Relaxed point defects in MgYI5 (I4/m)

Each is one defect in a periodic cell, named by the atoms that it adds and removes. Nearby atoms may have rearranged, and its site needn't be the most stable one. Unless it was free, the lattice is the bulk crystal's, which may come from another functional.

Te in place of one I atom (I39Mg8TeY8, charge -1), loosely relaxed in r2SCAN+rVV10:
56
Lattice="0 0 12.047 13.633 0 0 0 13.633 0" pbc="T T T"
Y 6.825 0.008 0.003
Mg 10.752 1.196 0.003
I 8.262 2.63 0.002
I 12.209 4.133 0.01
I 6.809 6.822 0.004
Y 13.624 6.814 0
I 10.997 8.249 0.017
Mg 12.452 10.73 0.005
I 9.499 12.228 0.041
Te 0.004 13.63 0.001
I 10.984 1.381 2.841
I 1.385 2.659 2.827
I 12.278 10.959 2.841
I 2.687 12.266 2.814
Y 6.809 6.81 2.942
I 6.788 0.034 3.026
I 0.014 6.79 3.027
Y 0.012 13.629 3.03
I 9.45 5.418 3.235
I 4.171 8.207 3.246
I 8.203 9.457 3.226
I 5.41 4.178 3.258
Y 6.821 0.007 6.028
I 8.148 2.736 6.036
Mg 5.457 3.726 6.048
I 12.317 4.101 6.026
Mg 9.912 5.455 6.023
I 6.812 6.82 6.026
Y 13.625 6.806 6.023
I 10.905 8.146 6.006
Mg 3.708 8.152 6.03
I 1.308 9.51 6.024
Mg 8.168 9.934 6.008
I 5.482 10.922 6.014
I 9.528 12.332 5.986
I 0.036 13.611 6.02
I 4.118 1.317 6.067
I 2.716 5.468 6.05
I 5.427 4.19 8.833
I 9.46 5.433 8.813
I 4.179 8.218 8.811
I 8.218 9.467 8.794
I 13.6 6.809 9.021
I 6.86 13.625 9.024
Y 13.622 13.626 9.013
Y 6.824 6.832 9.113
I 10.965 1.362 9.211
I 1.355 2.668 9.204
I 12.245 10.96 9.22
I 2.656 12.257 9.21
I 4.154 1.429 12.006
Mg 1.175 2.888 12.04
I 2.615 5.373 12.032
I 1.412 9.48 12.04
I 5.38 11.022 12.039
Mg 2.904 12.481 12.035

Te in place of one I atom (I39Mg8TeY8, charge +1), relaxed in r2SCAN+rVV10:
56
Lattice="0 0 12.047 13.633 0 0 0 13.633 0" pbc="T T T"
Y 6.875 0.061 0.04
I 6.779 6.848 0.008
Y 13.588 6.788 0.011
I 10.924 8.214 0.021
Mg 12.445 10.535 0.001
I 12.154 4.102 0.124
I 5.591 10.942 0.132
I 9.52 12.357 0.348
Mg 10.32 1.463 0.505
I 2.098 12.523 1.865
I 1.301 2.668 2.808
I 12.236 11.021 2.836
Y 6.794 6.827 2.945
I 6.617 0.166 3.031
I 13.63 6.851 3.027
Y 13.235 0.216 3.112
I 10.681 1.612 3.184
I 4.146 8.227 3.24
I 8.219 9.466 3.229
I 5.39 4.183 3.256
I 9.451 5.448 3.252
Mg 5.42 3.755 6.045
I 2.705 5.43 6.035
Mg 9.906 5.49 6.038
I 6.817 6.818 6.032
Y 13.625 6.789 6.035
Mg 3.726 8.102 6.026
I 10.923 8.166 6.017
I 1.329 9.492 6.002
Mg 8.215 9.9 6.016
I 5.521 10.917 5.965
I 9.549 12.342 5.989
I 0.149 13.532 5.963
Y 6.827 0.009 6.053
I 4.111 1.306 6.1
I 8.121 2.741 6.117
I 12.297 4.077 6.067
I 5.415 4.192 8.832
I 9.483 5.409 8.83
I 4.175 8.183 8.807
I 8.248 9.461 8.803
I 2.909 11.993 8.919
Y 0.335 13.389 8.88
I 13.576 6.701 9.039
Y 6.842 6.821 9.119
I 7.018 13.516 9.079
I 1.416 2.554 9.176
I 12.313 10.902 9.206
I 11.451 1.075 9.98
Mg 3.501 12.469 11.483
I 4.221 1.484 11.77
I 1.405 9.394 11.926
I 8.082 2.828 11.961
Mg 1.164 3.006 12.006
I 2.62 5.369 12.023
Te 13.591 13.627 12.008

Te in place of one I atom (I39Mg8TeY8, atomic moments summing to 0.7 μB), relaxed in r2SCAN+rVV10:
56
Lattice="0 0 12.047 13.633 0 0 0 13.633 0" pbc="T T T"
Y 6.84 0.016 0.009
Mg 10.698 1.318 0.026
I 8.21 2.676 0.032
I 6.804 6.827 0.008
Y 13.625 6.815 0.001
I 10.998 8.249 0.033
Mg 12.455 10.712 0.016
I 9.547 12.288 0.049
I 1.384 2.655 2.813
I 12.279 10.962 2.849
I 2.645 12.246 2.767
I 10.953 1.401 2.857
Y 6.805 6.816 2.945
Y 13.599 0.024 3.044
I 0.019 6.774 3.017
I 6.705 13.629 3.021
I 9.454 5.423 3.224
I 8.196 9.472 3.227
I 5.382 4.171 3.259
I 4.163 8.218 3.263
Y 6.827 0.009 6.028
I 8.152 2.735 5.996
I 12.312 4.097 6.023
Mg 9.907 5.459 6.014
I 6.811 6.818 6.03
Y 13.617 6.801 6.023
Mg 3.692 8.138 6.042
I 10.907 8.151 5.996
I 1.295 9.503 6.026
Mg 8.17 9.932 6.007
I 9.538 12.341 5.963
I 0.056 13.602 6.021
I 4.117 1.306 6.091
Mg 5.456 3.731 6.054
I 2.702 5.456 6.063
I 5.482 10.937 6.063
I 5.427 4.18 8.837
I 9.467 5.424 8.807
I 4.167 8.216 8.818
I 8.236 9.48 8.798
I 6.968 0.044 9.036
I 13.58 6.813 9.032
Y 0.017 13.591 9.003
Y 6.824 6.831 9.116
I 10.993 1.377 9.226
I 1.343 2.654 9.196
I 12.247 10.955 9.229
I 2.676 12.232 9.204
I 4.132 1.389 11.99
Mg 1.18 2.896 12.028
I 12.206 4.112 12.042
I 2.612 5.365 12.012
I 1.418 9.483 12.042
I 5.452 10.988 12.008
Mg 3.001 12.392 12
Te 13.623 13.628 12.044
